Relaxed surfaces of CuSn (P63/mmc)

Miller indices refer to the conventional cell with roughly a = 4.1 Å, c = 5.1 Å. A slab's termination, or an adsorbate's site, needn't be the most stable one. Unless it was free, the lattice is the bulk crystal's, which may come from another functional.

A (11-20) slab with CO added as an adsorbate (CCu20OSn20), relaxed in r2SCAN with the first 24 atoms held:
42
Lattice="5.0209 7.1614 0 -5.0209 7.1614 0 0 0 22.5493" pbc="T T F"
Sn -1.255 2.342 5.946
Sn 1.255 4.819 5.946
Sn -1.255 9.503 5.946
Sn 1.255 11.981 5.946
Cu 0 0 6.031
Cu -2.51 7.161 6.031
Cu 0 7.161 6.031
Cu 2.51 7.161 6.031
Cu -2.51 3.581 7.967
Cu 0 3.581 7.967
Cu 2.51 3.581 7.967
Sn -1.255 5.904 7.952
Sn 3.766 5.904 7.952
Sn -3.766 8.419 7.952
Sn 1.255 8.419 7.952
Cu 0 10.742 7.967
Cu 0 0 10.025
Sn -1.255 2.387 10.025
Sn 1.255 4.775 10.025
Cu -2.51 7.161 10.025
Cu 0 7.161 10.025
Cu 2.51 7.161 10.025
Sn -1.255 9.548 10.025
Sn 1.255 11.936 10.025
Cu 0 10.743 11.984
Cu 0 3.581 12.074
Cu 2.507 3.587 12.074
Sn 3.76 5.891 12.062
Sn -3.697 8.399 12.15
Sn 1.26 8.432 12.062
Cu 2.513 10.736 12.073
Sn -1.325 5.925 12.152
Sn -1.247 2.316 14.049
Sn 1.246 4.846 14.049
Cu 5.002 7.135 13.979
Cu 0.017 7.188 13.981
Cu 2.51 7.162 13.988
Sn -1.157 9.588 14.061
Sn 1.16 11.898 14.062
Cu -2.512 7.164 14.229
C -2.533 7.181 16.076
O -2.553 7.195 17.214

A (11-20) slab with CO added as an adsorbate (CCu20OSn20), relaxed in r2SCAN with the first 24 atoms held:
42
Lattice="5.0209 7.1614 0 -5.0209 7.1614 0 0 0 22.5493" pbc="T T F"
Sn -1.255 2.342 5.946
Sn 1.255 4.819 5.946
Sn -1.255 9.503 5.946
Sn 1.255 11.981 5.946
Cu 0 0 6.031
Cu -2.51 7.161 6.031
Cu 0 7.161 6.031
Cu 2.51 7.161 6.031
Cu -2.51 3.581 7.967
Cu 0 3.581 7.967
Cu 2.51 3.581 7.967
Sn -1.255 5.904 7.952
Sn 3.766 5.904 7.952
Sn -3.766 8.419 7.952
Sn 1.255 8.419 7.952
Cu 0 10.742 7.967
Cu 0 0 10.025
Sn -1.255 2.387 10.025
Sn 1.255 4.775 10.025
Cu -2.51 7.161 10.025
Cu 0 7.161 10.025
Cu 2.51 7.161 10.025
Sn -1.255 9.548 10.025
Sn 1.255 11.936 10.025
Sn -3.766 8.44 12.029
Cu 0.001 10.738 12.015
Cu 2.51 10.738 12.015
Cu -0.009 3.612 12.103
Cu 2.519 3.612 12.103
Sn -1.332 5.939 12.149
Sn 3.843 5.939 12.149
Sn 1.255 8.417 12.09
Cu -0.016 7.196 14.025
Cu 2.526 7.196 14.025
Cu 0.029 0.098 14.139
Sn -1.345 2.41 14.09
Sn 1.255 4.887 14.061
Cu -2.539 7.259 14.139
Sn -1.165 9.571 14.09
Sn 1.255 11.842 14.094
C -3.766 7.756 15.625
O -3.766 8.018 16.746
